Relaxed point defects in ZrMo2O8 (C2/m)

Each is one defect in a periodic cell, named by the atoms that it adds and removes. Nearby atoms may have rearranged, and its site needn't be the most stable one. Unless it was free, the lattice is the bulk crystal's, which may come from another functional.

Mo in place of one Zr atom (Mo13O48Zr5, charge +2), loosely relaxed in HSE06:
66
Lattice="9.7102 0 -0.1795 4.8551 9.0364 -0.0897 -0.62 0 10.7455" pbc="T T T"
Zr 9.711 6.049 -0.178
Zr 4.854 2.985 -0.089
O 13.656 7.698 0.681
O 8.803 1.325 0.786
O 8.716 4.523 0.832
O 8.643 7.493 0.85
O 3.786 1.527 0.923
O 3.861 4.497 0.94
O 11.364 6.099 1.122
O 6.508 2.919 1.211
O 6.282 9.027 1.173
Mo 8.237 2.963 1.503
Mo 8.077 9.032 1.517
Mo 3.383 6.066 1.595
O 10.638 2.961 1.824
O 5.781 6.069 1.913
O 10.593 9.035 1.874
O 8.337 2.991 3.172
O 3.313 0.004 3.273
O 3.482 6.051 3.264
Mo 11.018 3.008 3.491
Mo 6.176 0 3.605
Mo 6.162 6.028 3.581
O 7.938 0.001 3.696
O 7.914 6.011 3.713
O 3.059 3.025 3.804
O 10.465 4.526 4.216
O 5.608 1.505 4.342
O 5.607 4.516 4.314
O 10.46 7.536 4.258
O 5.629 7.527 4.354
O 0.77 1.514 4.451
Zr 9.402 6.018 5.19
Zr 4.547 3.016 5.282
Zr 4.547 9.035 5.286
O 13.18 7.518 6.03
O 8.321 1.508 6.125
O 8.34 7.531 6.129
O 3.487 1.495 6.214
O 8.34 4.519 6.161
O 3.481 4.506 6.26
O 10.887 6.008 6.671
O 6.032 3.023 6.762
O 6.013 9.032 6.79
Mo 7.784 3.008 6.895
Mo 7.775 9.033 6.872
Mo 2.928 6.023 6.986
O 10.467 2.984 7.215
O 10.639 9.03 7.198
O 5.61 6.041 7.306
O 8.23 9.035 8.511
O 8.166 2.967 8.562
O 3.308 6.068 8.653
Mo 10.56 2.968 8.883
Mo 5.856 0.001 8.954
Mo 5.707 6.071 8.975
O 7.655 0.006 9.308
O 7.435 6.116 9.27
O 2.579 2.931 9.359
O 10.084 4.537 9.538
O 5.305 1.545 9.624
O 5.23 4.51 9.646
O 10.162 7.501 9.552
O 5.138 7.709 9.69
O 0.285 1.334 9.794
Mo 9.086 -0.001 10.564

Mo in place of one Zr atom (Mo13O48Zr5, charge +1, atomic moments summing to 0.9 μB), relaxed in HSE06:
66
Lattice="9.7102 0 -0.1795 4.8551 9.0364 -0.0897 -0.62 0 10.7455" pbc="T T T"
Zr 9.736 6.058 -0.16
O 13.592 7.623 0.677
O 8.805 1.316 0.778
O 8.692 4.518 0.821
O 3.817 1.527 0.894
O 3.878 4.503 0.913
O 8.653 7.487 0.862
O 6.503 2.907 1.208
O 11.316 6.05 1.171
O 6.328 9.032 1.225
Mo 8.227 2.958 1.488
Mo 3.23 0.001 1.606
Mo 3.36 6.062 1.589
O 10.644 2.972 1.822
O 5.83 6.054 1.906
O 10.65 9.026 1.861
O 8.338 2.989 3.16
O 3.375 0.031 3.279
O 3.523 6.069 3.266
Mo 11.02 3.014 3.487
Mo 11.034 9.034 3.507
Mo 6.163 6.035 3.574
O 7.941 0.005 3.709
O 7.916 6.014 3.727
O 3.062 3.034 3.8
O 10.461 4.53 4.214
O 5.616 1.515 4.324
O 5.61 4.513 4.304
O 5.639 7.547 4.34
O 10.466 7.53 4.256
O 0.766 1.521 4.446
Zr 9.399 6.021 5.198
Zr 4.558 3.016 5.272
Zr -0.306 0.003 5.377
O 13.191 7.516 6.03
O 8.318 1.486 6.146
O 8.338 7.526 6.14
O 3.489 1.508 6.21
O 8.343 4.533 6.172
O 3.493 4.502 6.261
O 6.044 3.025 6.734
O 10.895 6.003 6.667
O 6.02 9.035 6.773
Mo 7.797 3.007 6.902
Mo 2.926 0.005 6.963
Mo 2.936 6.021 6.986
O 10.404 2.973 7.211
O 10.583 9.01 7.184
O 5.608 6.048 7.314
O 3.325 0.012 8.608
O 8.099 2.991 8.574
O 3.303 6.064 8.652
Mo 5.861 0.003 8.949
Mo 10.599 2.974 8.888
Mo 5.729 6.086 8.986
O 7.618 0.005 9.249
O 2.644 2.989 9.288
O 7.454 6.134 9.26
O 5.302 1.557 9.605
O 10.073 4.525 9.572
O 10.136 7.508 9.568
O 5.26 4.532 9.664
O 5.147 7.727 9.691
O 0.359 1.419 9.797
Mo 9.088 0.001 10.565
Zr 4.22 2.983 10.631

Mo in place of one Zr atom (Mo13O48Zr5, atomic moments summing to 1.9 μB), loosely relaxed in HSE06:
66
Lattice="9.7102 0 -0.1795 4.8551 9.0364 -0.0897 -0.62 0 10.7455" pbc="T T T"
Zr 4.855 2.989 -0.089
Mo 4.855 9.035 -0.09
O 13.58 7.635 0.686
O 8.722 1.423 0.77
O 8.692 4.515 0.803
O 8.653 7.499 0.82
O 3.797 1.533 0.908
O 3.835 4.528 0.881
O 11.291 6.074 1.192
O 6.429 2.966 1.291
O 1.484 0 1.373
Mo 8.182 2.966 1.499
Mo 8.078 9.035 1.526
Mo 3.333 6.076 1.585
O 10.709 2.989 1.81
O 10.676 9.035 1.845
O 5.845 6.044 1.902
O 8.405 2.966 3.177
O 8.287 9.034 3.201
O 3.542 6.069 3.262
Mo 10.995 3.009 3.48
Mo 6.157 0.001 3.59
Mo 6.142 6.025 3.572
O 7.916 0.001 3.724
O 7.894 6.008 3.744
O 3.037 3.031 3.838
O 10.453 4.539 4.203
O 10.46 7.521 4.238
O 5.606 1.521 4.321
O 5.597 4.502 4.304
O 5.623 7.544 4.331
O 0.768 1.492 4.426
Zr 9.402 6.021 5.192
Zr 4.545 3.013 5.284
Zr 4.546 9.035 5.284
O 8.323 1.49 6.146
O 13.178 7.54 6.05
O 3.487 1.512 6.238
O 8.349 4.531 6.172
O 8.341 7.513 6.155
O 3.493 4.494 6.274
O 10.909 6.002 6.639
O 6.052 3.026 6.734
O 6.03 9.032 6.755
Mo 7.804 3.008 6.905
Mo 7.79 9.033 6.887
Mo 2.951 6.024 6.997
O 10.406 2.964 7.214
O 5.663 -0.001 7.275
O 5.542 6.068 7.3
O 8.13 9.035 8.541
O 8.102 2.99 8.574
O 3.239 6.044 8.667
Mo 10.613 2.958 8.892
Mo 10.722 9.035 8.861
Mo 5.764 6.068 8.978
O 12.461 9.034 9.105
O 7.517 6.068 9.187
O 2.654 2.96 9.285
O 10.111 4.506 9.595
O 10.15 7.499 9.568
O 5.294 1.535 9.656
O 5.254 4.518 9.674
O 5.223 7.612 9.706
O 0.366 1.399 9.791
Zr 9.091 6.044 10.565

Mo in place of one Zr atom (Mo13O48Zr5, charge -1, atomic moments summing to 2.8 μB), loosely relaxed in HSE06:
66
Lattice="9.7102 0 -0.1795 4.8551 9.0364 -0.0897 -0.62 0 10.7455" pbc="T T T"
Zr 9.713 6.035 -0.179
Zr 4.853 2.999 -0.09
Mo 4.855 9.035 -0.09
O 13.535 7.545 0.674
O 8.679 1.498 0.753
O 8.666 4.519 0.774
O 8.649 7.496 0.804
O 3.794 1.537 0.893
O 3.809 4.522 0.85
O 11.225 6.054 1.264
O 6.359 9.035 1.303
O 6.369 2.982 1.352
Mo 8.135 2.983 1.502
Mo 8.088 9.035 1.518
Mo 3.281 6.054 1.591
O 10.768 2.996 1.8
O 10.697 9.035 1.826
O 5.906 6.033 1.889
O 8.476 2.974 3.177
O 8.333 9.034 3.199
O 3.62 6.053 3.267
Mo 10.971 3.009 3.476
Mo 6.144 0 3.577
Mo 6.115 6.025 3.565
O 7.901 0.002 3.736
O 7.868 6.011 3.777
O 3.014 3.029 3.872
O 10.447 4.557 4.188
O 10.453 7.516 4.225
O 5.598 1.522 4.31
O 5.597 4.479 4.286
O 5.62 7.564 4.313
O 0.766 1.473 4.41
Zr 9.4 6.016 5.192
Zr 4.546 3.017 5.285
Zr 4.546 9.035 5.284
O 13.18 7.56 6.067
O 8.326 1.47 6.164
O 8.349 4.554 6.19
O 8.349 7.512 6.167
O 3.493 1.517 6.252
O 3.499 4.476 6.288
O 10.932 6.005 6.605
O 6.077 3.023 6.7
O 6.045 9.032 6.742
Mo 7.831 3.008 6.912
Mo 7.803 9.034 6.899
Mo 2.975 6.024 7.001
O 10.327 2.98 7.21
O 5.614 0 7.278
O 5.471 6.06 7.3
O 8.04 3.001 8.588
O 8.107 9.035 8.561
O 3.179 6.037 8.677
Mo 10.666 2.98 8.886
Mo 10.713 9.035 8.869
Mo 5.811 6.051 8.975
O 7.577 6.052 9.125
O 12.442 9.034 9.085
O 2.721 2.98 9.213
O 10.137 4.511 9.626
O 10.153 7.496 9.583
O 5.298 1.538 9.673
O 5.281 4.514 9.702
O 5.267 7.536 9.724
O 0.411 1.488 9.802

Mo in place of one Zr atom (Mo13O48Zr5, charge -2, atomic moments summing to 3.6 μB), loosely relaxed in HSE06:
66
Lattice="9.7102 0 -0.1795 4.8551 9.0364 -0.0897 -0.62 0 10.7455" pbc="T T T"
Zr 9.714 6.038 -0.179
Zr 4.852 2.996 -0.09
Mo 4.855 9.035 -0.09
O 13.538 7.555 0.68
O 8.681 1.491 0.753
O 3.805 4.521 0.841
O 8.665 4.523 0.77
O 8.648 7.484 0.807
O 3.792 1.552 0.902
O 6.375 2.978 1.346
O 11.233 6.058 1.258
O 6.377 9.035 1.276
Mo 8.141 2.985 1.496
Mo 8.106 9.035 1.52
Mo 3.289 6.052 1.587
O 10.774 2.983 1.771
O 10.662 9.031 1.803
O 5.909 6.027 1.856
O 8.473 2.973 3.17
O 8.3 9.03 3.202
O 3.619 6.048 3.261
Mo 10.963 3.003 3.459
Mo 6.102 6.023 3.546
Mo 10.993 9.032 3.474
O 12.752 9.024 3.635
O 7.858 5.996 3.788
O 3.007 3.018 3.882
O 10.441 4.549 4.186
O 10.444 7.516 4.208
O 5.588 1.499 4.321
O 5.584 4.469 4.263
O 5.611 7.553 4.324
O 0.755 1.465 4.4
Zr 9.398 6.007 5.19
Zr 4.549 3.027 5.286
Zr 4.546 9.035 5.284
O 13.192 7.568 6.078
O 8.335 1.48 6.154
O 8.363 4.564 6.213
O 8.358 7.535 6.155
O 3.503 1.517 6.267
O 3.506 4.484 6.291
O 10.939 6.015 6.594
O 6.089 3.037 6.688
O 1.194 0.01 6.843
Mo 7.844 3.011 6.931
Mo 2.954 0.001 7.003
Mo 2.983 6.03 7.018
O 10.327 2.986 7.216
O 5.648 0.004 7.274
O 5.474 6.06 7.308
O 8.037 3.007 8.62
O 3.288 0.002 8.674
O 3.173 6.049 8.706
Mo 10.657 2.982 8.891
Mo 10.694 9.035 8.867
Mo 5.806 6.049 8.981
O 7.571 6.056 9.132
O 12.423 9.035 9.112
O 2.713 2.976 9.219
O 10.141 4.513 9.637
O 10.154 7.481 9.575
O 5.298 1.55 9.669
O 5.281 4.511 9.708
O 5.265 7.543 9.724
O 0.408 1.479 9.797

One interstitial Zr atom (Mo12O48Zr7, charge +4), loosely relaxed in r2SCAN+rVV10:
67
Lattice="9.7102 0 -0.1795 4.8551 9.0364 -0.0897 -0.62 0 10.7455" pbc="T T T"
O 8.696 1.622 0.649
O 13.499 7.575 0.618
O 8.709 7.403 0.72
O 3.893 1.523 0.948
O 3.804 4.508 0.853
O 8.843 4.863 1.099
O 11.144 6.037 1.226
O 1.465 0.062 1.34
O 6.49 3.167 1.3
Mo 8.053 9.025 1.373
Mo 8.238 3.119 1.515
Mo 3.286 6.052 1.562
O 10.704 2.951 1.806
O 5.834 6.081 1.951
O 10.743 8.637 1.971
Zr 9.573 6.544 2.502
O 8.38 8.659 3.041
O 8.427 2.954 3.204
O 3.513 6.093 3.246
Mo 10.875 3.112 3.494
Mo 6.125 6.049 3.628
Mo 11.059 9.023 3.639
O 7.975 6.046 3.758
O 7.934 0.076 3.858
O 2.911 3.17 3.903
O 10.273 4.865 3.907
O 5.51 1.53 4.226
O 10.407 7.404 4.297
O 5.591 4.524 4.355
O 5.615 7.568 4.389
O 0.712 1.607 4.531
Zr 4.462 3.043 5.332
Zr -0.235 0.04 5.529
Zr 9.389 5.915 5.615
O 8.228 4.414 6.146
O 13.103 7.587 6.088
O 3.402 1.512 6.223
O 8.267 7.454 6.217
O 8.254 1.387 6.329
O 3.417 4.51 6.305
O 5.909 2.941 6.831
O 10.909 5.999 6.892
O 6.072 9.021 6.906
Mo 7.679 2.922 7.013
Mo 2.997 0.001 7.081
O 10.443 3.022 7.08
Mo 3.019 6.06 7.1
O 5.436 0.025 7.161
O 5.399 6.076 7.156
O 8.047 3.024 8.675
O 3.359 0.014 8.767
Mo 5.788 0.009 8.849
O 3.379 6.074 8.783
Mo 5.767 6.064 8.839
Mo 1.111 2.924 8.92
O 7.584 6 8.863
O 12.424 9.029 8.852
O 2.881 2.947 9.098
O 10.236 7.455 9.527
O 0.541 1.391 9.615
O 10.261 4.414 9.603
O 5.371 4.516 9.641
O 5.378 1.519 9.706
O 5.391 7.59 9.669
Zr 9.113 5.926 10.135
Zr 9.019 0.047 10.409
Zr 4.321 3.049 10.607

One interstitial Zr atom (Mo12O48Zr7, charge +2, atomic moments summing to 1.8 μB), loosely relaxed in r2SCAN+rVV10:
67
Lattice="9.7102 0 -0.1795 4.8551 9.0364 -0.0897 -0.62 0 10.7455" pbc="T T T"
Zr 4.917 2.991 -0.09
Zr 11.841 8.513 0.324
O 8.765 7.565 0.708
O 8.483 1.273 0.83
O 3.742 1.513 0.828
O 8.764 4.51 0.788
O 13.651 7.72 0.753
O 3.756 4.35 0.86
O 11.41 6.483 0.979
O 6.449 3.068 1.383
O 6.365 8.992 1.367
Mo 8.203 2.96 1.545
Mo 8.122 9.033 1.526
Mo 3.542 5.966 1.717
O 10.597 2.871 1.773
O 5.858 0.186 1.956
O 5.678 5.959 1.952
O 8.421 2.963 3.244
O 3.673 0.014 3.311
O 3.365 5.97 3.402
Mo 10.958 2.96 3.461
Mo 6.158 6.032 3.634
Mo 5.984 0.055 3.746
O 7.919 6.03 3.68
O 3.016 3.025 3.777
O 7.749 0.007 3.857
O 10.435 4.516 4.212
O 10.407 7.506 4.307
O 5.589 1.62 4.438
O 5.615 4.542 4.448
O 5.593 7.556 4.367
O 0.778 1.436 4.453
Zr 9.317 0.018 5.239
Zr 9.383 5.927 5.236
Zr 4.431 3.118 5.348
O 3.311 1.467 6.01
O 8.204 7.527 6.013
O 13.148 7.571 6.145
O 8.297 1.537 6.185
O 8.192 4.558 6.191
O 3.321 4.509 6.307
O 5.855 0.098 6.814
O 10.79 6.097 6.764
Mo 7.662 9.033 6.751
O 5.87 2.957 6.887
O 5.9 9.023 6.887
Mo 7.665 3.02 6.958
O 10.501 3.083 7.094
Mo 2.867 6.064 7.09
O 5.53 5.96 7.225
O 3.534 0.105 8.436
Mo 5.622 0.089 8.497
O 8.069 3.015 8.609
O 3.239 6.028 8.753
Mo 1.178 3.07 8.93
Mo 5.911 5.984 8.891
O 2.955 2.989 9.026
O 7.692 6.022 9.001
O 12.326 8.963 9.21
O 10.325 4.574 9.533
O 10.183 7.573 9.489
O 5.405 7.549 9.626
O 0.583 1.556 9.705
O 5.401 4.472 9.692
O 5.404 1.29 9.983
Zr -0.472 0.056 10.532
Zr 9.163 5.961 10.501

One interstitial Zr atom (Mo12O48Zr7), loosely relaxed in r2SCAN+rVV10:
67
Lattice="9.7102 0 -0.1795 4.8551 9.0364 -0.0897 -0.62 0 10.7455" pbc="T T T"
Zr 4.943 2.967 -0.069
Zr 11.811 8.542 0.274
O 8.69 7.569 0.693
O 13.667 7.721 0.708
O 8.511 1.329 0.803
O 8.745 4.547 0.76
O 3.728 1.535 0.873
O 3.766 4.388 0.875
O 11.395 6.41 0.964
O 6.451 3.09 1.394
O 1.476 0 1.465
Mo 8.22 2.999 1.534
Mo 3.226 0.004 1.619
Mo 3.516 6.012 1.676
O 10.602 2.927 1.755
O 5.689 5.996 1.93
O 5.909 0.107 1.962
O 8.454 2.989 3.237
O 8.503 9.027 3.227
O 3.416 6.055 3.373
Mo 10.927 2.978 3.458
Mo 6.114 6.029 3.631
O 7.872 5.973 3.718
Mo 5.888 0.032 3.784
O 2.986 3.056 3.789
O 12.561 9.014 3.801
O 10.414 4.506 4.249
O 10.366 7.41 4.28
O 0.756 1.433 4.424
O 5.565 1.681 4.373
O 5.555 4.545 4.444
O 5.619 7.579 4.375
Zr 9.253 0.014 5.174
Zr 9.356 5.946 5.281
Zr 4.414 3.074 5.36
O 3.305 1.442 5.969
O 8.179 7.477 6.065
O 13.125 7.525 6.104
O 8.287 1.537 6.19
O 8.168 4.513 6.22
O 3.309 4.489 6.337
O 5.86 0.037 6.738
Mo 7.567 9.023 6.715
O 10.784 6.044 6.798
O 5.841 2.92 6.929
O 5.807 9.028 6.887
Mo 7.642 2.988 6.998
O 10.528 3.053 7.099
Mo 2.864 6.052 7.105
O 5.5 5.948 7.203
Mo 5.565 0.141 8.412
O 3.513 0.167 8.36
O 8.085 2.991 8.647
O 3.274 6.062 8.773
Mo 1.179 3.075 8.943
Mo 5.868 5.986 8.877
O 7.647 5.997 8.972
O 2.957 3.02 9.068
O 12.32 9.022 9.174
O 10.307 4.584 9.523
O 10.121 7.601 9.46
O 5.422 7.572 9.604
O 0.616 1.557 9.725
O 5.381 4.473 9.702
O 5.371 1.286 10.029
Zr -0.529 0.068 10.48
Zr 9.163 6.032 10.453

One interstitial Zr atom (Mo12O48Zr7, charge +1, atomic moments summing to 0.9 μB), loosely relaxed in r2SCAN+rVV10:
67
Lattice="9.7102 0 -0.1795 4.8551 9.0364 -0.0897 -0.62 0 10.7455" pbc="T T T"
Zr 4.889 3.005 -0.084
Zr 11.802 8.547 0.376
O 8.704 7.532 0.707
O 8.468 1.291 0.823
O 3.705 1.53 0.808
O 8.743 4.525 0.792
O 13.63 7.744 0.781
O 3.739 4.365 0.855
O 11.397 6.485 0.974
O 6.379 9.001 1.35
O 6.434 3.079 1.374
Mo 8.189 2.97 1.547
Mo 8.14 9.035 1.521
Mo 3.53 5.985 1.731
O 10.569 2.886 1.761
O 5.749 0.164 1.913
O 5.651 5.949 1.953
O 8.4 2.972 3.243
O 3.627 0.011 3.326
O 3.321 5.944 3.407
Mo 10.96 2.954 3.451
Mo 6.172 6.041 3.631
O 7.929 6.01 3.664
O 12.588 9.032 3.734
Mo 5.86 0.05 3.787
O 3.017 3.034 3.756
O 10.425 4.478 4.234
O 10.418 7.4 4.265
O 5.604 7.562 4.346
O 0.777 1.433 4.43
O 5.597 1.726 4.373
O 5.604 4.593 4.48
Zr 9.215 0.018 5.125
Zr 9.4 5.942 5.239
Zr 4.444 3.097 5.332
O 3.302 1.479 5.998
O 8.196 7.516 6.001
O 13.146 7.557 6.139
O 8.287 1.539 6.187
O 8.179 4.545 6.189
O 3.314 4.516 6.303
Mo 7.634 9.033 6.725
O 5.803 0.092 6.808
O 10.784 6.089 6.792
O 5.888 9.021 6.831
O 5.857 2.956 6.903
Mo 7.655 3.018 6.959
O 10.496 3.076 7.09
Mo 2.867 6.06 7.093
O 5.532 5.96 7.222
O 3.494 0.108 8.422
Mo 5.594 0.094 8.501
O 8.075 3.018 8.612
O 3.261 6.027 8.757
Mo 1.154 3.066 8.928
Mo 5.899 5.987 8.889
O 2.93 3 9.028
O 7.679 6.024 9.001
O 12.304 8.975 9.208
O 10.305 4.575 9.528
O 10.146 7.6 9.516
O 5.394 7.554 9.626
O 0.564 1.548 9.704
O 5.396 4.474 9.693
O 5.38 1.312 9.966
Zr -0.5 0.049 10.535
Zr 9.155 5.97 10.507

One interstitial Zr atom (Mo12O48Zr7, charge +3, atomic moments summing to 0.9 μB), loosely relaxed in r2SCAN+rVV10:
67
Lattice="9.7102 0 -0.1795 4.8551 9.0364 -0.0897 -0.62 0 10.7455" pbc="T T T"
Zr 11.844 8.565 0.342
O 8.804 7.58 0.717
O 8.474 1.264 0.826
O 3.746 1.548 0.841
O 8.785 4.53 0.817
O 13.649 7.709 0.803
O 3.739 4.368 0.913
O 11.477 6.49 1.009
O 6.462 3.09 1.365
O 6.38 8.986 1.354
Mo 3.282 0.011 1.616
Mo 8.219 2.966 1.552
Mo 3.513 5.944 1.651
O 10.578 2.841 1.779
O 5.614 6.012 1.911
O 5.855 0.211 1.958
O 8.404 2.954 3.246
O 3.667 0.024 3.307
O 3.37 5.825 3.328
Mo 10.954 2.94 3.469
Mo 6.134 6.037 3.605
O 7.89 6.042 3.65
Mo 6 0.054 3.752
O 3.01 3.001 3.774
O 12.618 9.029 3.764
O 10.426 4.504 4.202
O 10.412 7.498 4.284
O 5.613 4.542 4.414
O 5.556 7.518 4.385
O 0.774 1.422 4.47
O 5.597 1.602 4.465
Zr 9.368 5.926 5.214
Zr 9.308 0.025 5.281
Zr 4.427 3.116 5.345
O 3.314 1.468 6.019
O 8.198 7.542 5.979
O 13.137 7.552 6.141
O 8.3 1.547 6.207
O 8.175 4.563 6.169
O 3.309 4.509 6.294
O 5.921 0.066 6.802
O 10.758 6.102 6.758
Mo 7.672 9.032 6.754
O 5.857 2.961 6.891
Mo 12.546 6.054 6.903
O 5.906 9.018 6.907
Mo 7.653 3.037 6.959
O 10.521 3.131 7.118
O 5.533 5.948 7.229
O 3.576 0.08 8.425
Mo 5.652 0.062 8.464
O 8.061 3.059 8.61
O 3.216 6.02 8.747
Mo 5.881 5.988 8.893
Mo 1.187 3.1 8.95
O 7.675 6.03 9.012
O 2.965 3.006 9.068
O 12.338 8.95 9.23
O 10.217 7.579 9.526
O 10.342 4.597 9.582
O 5.373 7.55 9.621
O 0.578 1.578 9.696
O 5.365 4.486 9.713
O 5.436 1.29 9.965
Zr -0.439 0.088 10.533
Zr 9.109 5.97 10.468
Zr 4.364 2.911 10.615

One interstitial Zr atom (Mo12O48Zr7, charge +4), loosely relaxed in HSE06:
67
Lattice="9.7102 0 -0.1795 4.8551 9.0364 -0.0897 -0.62 0 10.7455" pbc="T T T"
O 13.513 7.561 0.622
O 8.728 1.638 0.662
O 8.736 7.401 0.742
O 3.819 4.529 0.861
O 3.91 1.502 0.966
O 8.854 4.863 1.113
O 11.129 6.057 1.213
O 1.502 0.054 1.307
O 6.518 3.167 1.258
Mo 8.071 9.016 1.368
Mo 8.244 3.125 1.492
Mo 3.261 6.057 1.541
O 10.725 2.951 1.851
O 5.866 6.087 1.997
O 10.758 8.638 1.992
Zr 9.573 6.54 2.503
O 8.364 8.661 3.021
O 8.407 2.957 3.16
O 3.484 6.099 3.201
Mo 10.869 3.12 3.517
Mo 11.042 9.017 3.643
Mo 6.15 6.056 3.651
O 7.99 6.067 3.772
O 7.898 0.069 3.889
O 2.883 3.171 3.942
O 10.263 4.868 3.891
O 5.494 1.511 4.209
O 10.381 7.406 4.277
O 5.58 4.544 4.351
O 5.603 7.557 4.387
O 0.679 1.627 4.522
Zr 4.471 3.046 5.319
Zr -0.236 0.038 5.516
Zr 9.383 5.918 5.595
O 13.142 7.575 6.092
O 3.443 1.501 6.216
O 8.265 4.402 6.156
O 8.303 7.462 6.234
O 8.281 1.395 6.323
O 3.459 4.514 6.307
O 5.937 2.936 6.779
O 10.941 5.993 6.819
O 6.101 9.027 6.845
Mo 7.686 2.915 6.986
Mo 3.006 0.006 7.055
O 10.474 3.009 7.122
Mo 3.03 6.054 7.071
O 5.463 0.031 7.203
O 5.425 6.068 7.197
O 8.015 3.013 8.632
O 3.332 0.023 8.725
O 3.353 6.068 8.741
Mo 5.779 0.014 8.875
Mo 1.102 2.917 8.947
O 7.553 5.996 8.934
Mo 5.755 6.058 8.866
O 12.394 9.035 8.913
O 2.851 2.943 9.151
O 10.197 7.466 9.512
O 0.512 1.4 9.622
O 10.224 4.403 9.59
O 5.328 4.52 9.64
O 5.338 1.51 9.709
O 5.35 7.579 9.662
Zr 9.117 5.927 10.154
Zr 9.019 0.043 10.423
Zr 4.312 3.052 10.619

One interstitial Zr atom (Mo12O48Zr7, charge +3, atomic moments summing to 0.9 μB), loosely relaxed in HSE06:
67
Lattice="9.7102 0 -0.1795 4.8551 9.0364 -0.0897 -0.62 0 10.7455" pbc="T T T"
Zr 11.864 8.544 0.347
O 8.834 7.58 0.736
O 8.497 1.27 0.834
O 3.778 1.54 0.844
O 8.814 4.511 0.818
O 13.658 7.709 0.815
O 3.764 4.386 0.928
O 11.495 6.482 0.984
O 6.49 3.092 1.314
O 6.414 8.982 1.291
Mo 8.225 2.962 1.529
Mo 3.296 0.009 1.589
Mo 3.519 5.951 1.641
O 10.596 2.841 1.817
O 5.606 6.024 1.95
O 5.887 0.197 1.973
O 8.373 2.962 3.205
O 3.64 0.029 3.262
O 3.339 5.829 3.297
Mo 10.947 2.942 3.488
Mo 6.118 6.046 3.626
O 7.857 6.051 3.678
Mo 6.008 0.052 3.752
O 2.985 3.002 3.811
O 12.6 9.029 3.814
O 10.399 4.499 4.187
O 10.382 7.523 4.273
O 5.568 1.579 4.449
O 5.588 4.561 4.411
O 5.533 7.512 4.389
O 0.74 1.442 4.474
Zr 9.367 5.928 5.194
Zr 9.314 0.029 5.292
Zr 4.433 3.115 5.332
O 3.343 1.459 6.035
O 8.228 7.553 5.993
O 8.327 1.554 6.219
O 8.212 4.557 6.161
O 13.173 7.545 6.154
O 3.348 4.515 6.288
O 10.784 6.098 6.691
Mo 7.693 9.031 6.744
O 5.889 2.97 6.828
O 5.922 0.066 6.854
Mo 7.664 3.043 6.928
O 5.945 9.02 6.866
Mo 2.842 6.05 7.046
O 10.545 3.13 7.159
O 5.569 5.941 7.271
O 3.572 0.074 8.413
Mo 5.636 0.052 8.495
O 8.031 3.066 8.565
O 3.177 6.015 8.695
Mo 5.881 5.989 8.92
Mo 1.173 3.095 8.977
O 2.933 3.002 9.115
O 7.654 6.031 9.075
O 12.313 8.942 9.275
O 10.199 7.583 9.542
O 10.31 4.581 9.58
O 5.334 7.543 9.604
O 0.534 1.582 9.688
O 5.329 4.502 9.707
O 5.419 1.288 9.962
Zr -0.451 0.079 10.54
Zr 9.119 5.97 10.488
Zr 4.365 2.908 10.614

One interstitial Zr atom (Mo12O48Zr7, charge +2, atomic moments summing to 1.8 μB), loosely relaxed in HSE06:
67
Lattice="9.7102 0 -0.1795 4.8551 9.0364 -0.0897 -0.62 0 10.7455" pbc="T T T"
Zr 4.908 3 -0.091
Zr 11.845 8.492 0.338
O 8.793 7.561 0.722
O 8.507 1.286 0.826
O 3.77 1.5 0.822
O 8.796 4.491 0.782
O 13.655 7.731 0.776
O 3.781 4.358 0.854
O 11.435 6.482 0.957
O 6.473 3.075 1.331
O 6.394 8.983 1.302
Mo 8.205 2.957 1.513
Mo 8.133 9.029 1.491
Mo 3.564 5.97 1.711
O 10.626 2.872 1.811
O 5.884 0.178 1.975
O 5.675 5.949 1.992
O 8.398 2.964 3.194
O 3.647 0.019 3.259
O 3.338 5.971 3.367
Mo 10.947 2.961 3.482
Mo 5.987 0.055 3.747
Mo 6.148 6.034 3.661
O 7.888 6.033 3.716
O 2.987 3.029 3.821
O 7.728 0.004 3.903
O 10.404 4.512 4.199
O 10.375 7.532 4.299
O 5.557 1.597 4.425
O 5.566 7.54 4.374
O 0.747 1.45 4.456
O 5.59 4.561 4.453
Zr 9.386 5.932 5.227
Zr 9.319 0.024 5.254
Zr 4.431 3.111 5.344
O 3.336 1.456 6.026
O 8.228 7.538 6.025
O 8.32 1.547 6.191
O 8.229 4.555 6.186
O 13.185 7.561 6.158
O 3.358 4.513 6.312
O 10.815 6.097 6.708
Mo 7.68 9.032 6.745
O 5.901 2.976 6.825
O 5.933 9.023 6.849
O 5.859 0.114 6.869
Mo 7.675 3.028 6.927
O 10.52 3.079 7.131
Mo 2.874 6.06 7.061
O 5.573 5.957 7.265
O 3.522 0.097 8.423
Mo 5.604 0.091 8.527
O 8.036 3.023 8.565
O 3.196 6.027 8.709
Mo 5.922 5.986 8.916
Mo 1.167 3.064 8.952
O 2.924 2.98 9.063
O 7.682 6.028 9.055
O 12.299 8.945 9.258
O 10.297 4.558 9.527
O 10.166 7.581 9.511
O 5.367 7.536 9.615
O 0.54 1.563 9.692
O 5.372 4.491 9.682
O 5.391 1.292 9.973
Zr -0.479 0.05 10.533
Zr 9.18 5.955 10.518
